Relaxed surfaces of PtIn (P63/mmc)

Miller indices refer to the conventional cell with roughly a = 4.1 Å, c = 5.6 Å. A slab's termination, or an adsorbate's site, needn't be the most stable one. Unless it was free, the lattice is the bulk crystal's, which may come from another functional.

A (10-10) slab with S added as an adsorbate (In8Pt8S), relaxed in RPBE with the first 8 atoms held:
17
Lattice="4.2024 5.6357 0 -4.2024 5.6357 0 0 0 20.4057" pbc="T T F"
In 0 4.227 6.139
In 0 9.862 6.139
Pt -2.101 5.679 7.137
Pt 2.101 5.679 7.137
Pt -2.101 8.41 7.137
Pt 2.101 8.41 7.137
In 0 1.409 8.402
In 0 7.045 8.402
In -2.141 4.228 9.484
In 2.119 4.225 9.491
Pt -0.016 2.888 10.741
Pt -0.013 5.566 10.742
Pt -0.004 8.467 10.913
Pt -0.005 11.26 10.908
In 2.092 7.037 11.704
In -2.11 7.052 11.696
S -0.029 9.865 12.795
